Relaxed structures from a DFT study of N2H4 adsorbed on bare rutile TiO2(110)

They can include metastable forms and reference structures, such as a clean host or a free molecule. Learned potentials proposed many of the starting structures, and made any amorphous part.

A slab (H16N2O78Ti36), relaxed in r2SCAN+rVV10 with the first 54 atoms held:
132
Lattice="10.9719 0 0 3.3121 10.4601 0 0 0 27" pbc="T T F"
H 0.693 0.504 5
H 3.074 2.247 5
H 5.455 3.991 5
H 7.835 5.734 5
H 10.216 7.477 5
H 12.597 9.221 5
H 6.201 1.511 5.433
O 2.484 1.582 5.391
O 4.865 3.325 5.391
H 8.581 3.255 5.433
H 10.962 4.998 5.433
O 7.245 5.068 5.391
H 2.371 6.741 5.433
O 9.626 6.812 5.391
H 4.751 8.485 5.433
O 12.007 8.555 5.391
H 7.132 10.228 5.433
O 3.415 10.299 5.391
O 6.676 0.872 6.001
O 9.057 2.615 6.001
O 11.438 4.358 6.001
O 2.846 6.102 6.001
O 5.227 7.845 6.001
O 7.608 9.588 6.001
Ti 0 0 7.27
Ti 5.486 0 7.27
O 9.032 0.152 7.27
O 4.321 1.591 7.27
Ti 2.381 1.743 7.27
Ti 7.867 1.743 7.27
O 11.413 1.895 7.27
O 6.701 3.335 7.27
Ti 4.761 3.487 7.27
Ti 10.247 3.487 7.27
O 2.821 3.639 7.27
O 9.082 5.078 7.27
Ti 1.656 5.23 7.27
Ti 7.142 5.23 7.27
O 5.202 5.382 7.27
O 11.463 6.821 7.27
Ti 4.037 6.973 7.27
Ti 9.523 6.973 7.27
O 7.583 7.125 7.27
O 2.871 8.565 7.27
Ti 6.417 8.717 7.27
Ti 11.903 8.717 7.27
O 9.963 8.869 7.27
O 5.252 10.308 7.27
O 6.676 0.872 8.538
O 9.057 2.615 8.538
O 11.438 4.358 8.538
O 2.846 6.102 8.538
O 5.227 7.845 8.538
O 7.608 9.588 8.538
O 2.389 1.723 9.31
O 4.777 3.472 9.303
O 7.162 5.218 9.305
O 9.543 6.961 9.305
O 11.928 8.708 9.303
O 3.346 10.456 9.309
O 8.638 0.697 10.549
Ti 1.227 0.839 10.535
Ti 3.575 2.566 10.473
O 2.43 4.186 10.549
Ti 5.972 4.318 10.45
O 4.809 5.918 10.54
Ti 8.367 6.072 10.464
O 7.196 7.664 10.541
Ti 10.762 7.826 10.45
O 9.582 9.413 10.54
Ti 13.157 9.581 10.473
O 4.745 1.026 10.561
O 11.019 2.443 10.571
O 7.113 2.771 10.552
O 9.499 4.519 10.553
O 11.886 6.265 10.552
O 3.294 7.997 10.562
O 5.676 9.741 10.583
Ti 6.702 0.846 10.677
Ti 9.08 2.59 10.669
Ti 11.464 4.337 10.673
Ti 2.873 6.077 10.679
Ti 5.255 7.811 10.673
Ti 7.641 9.559 10.668
O 2.42 1.754 11.837
O 4.779 3.489 11.843
O 7.155 5.223 11.846
O 9.54 6.967 11.847
O 11.915 8.702 11.843
O 14.273 10.438 11.836
O 6.697 0.854 12.538
O 9.031 2.625 12.518
O 11.447 4.394 12.522
O 2.867 6.085 12.54
O 5.259 7.774 12.522
O 7.675 9.544 12.518
Ti 4.766 3.491 13.629
Ti 7.154 5.221 13.634
Ti 9.546 6.959 13.634
Ti 11.932 8.691 13.629
Ti 10.966 0.035 13.699
Ti 2.424 1.682 13.699
O 11.434 1.874 13.743
O 5.269 10.302 13.726
O 9.06 0.091 13.96
O 4.331 1.626 13.951
Ti 7.868 1.745 14.005
O 6.692 3.37 13.983
Ti 10.252 3.483 13.958
O 2.882 3.591 13.973
O 9.07 5.105 13.974
Ti 1.682 5.205 14.008
O 5.255 5.341 13.992
O 11.447 6.837 13.983
Ti 4.045 6.973 14.008
O 7.631 7.072 13.982
O 2.846 8.585 13.963
Ti 6.449 8.694 13.955
O 10.008 8.808 13.991
Ti 8.832 10.434 14.005
O 6.693 0.86 15.084
O 9.121 2.566 15.063
O 11.484 4.264 15.073
O 2.863 6.091 15.083
O 5.213 7.92 15.072
O 7.574 9.616 15.062
N 0.732 0.304 15.917
N 1.708 1.38 15.919
H 4.55 9.883 16.037
H 1.204 2.257 16.065
H 11.051 0.42 16.689
H 2.373 1.249 16.679
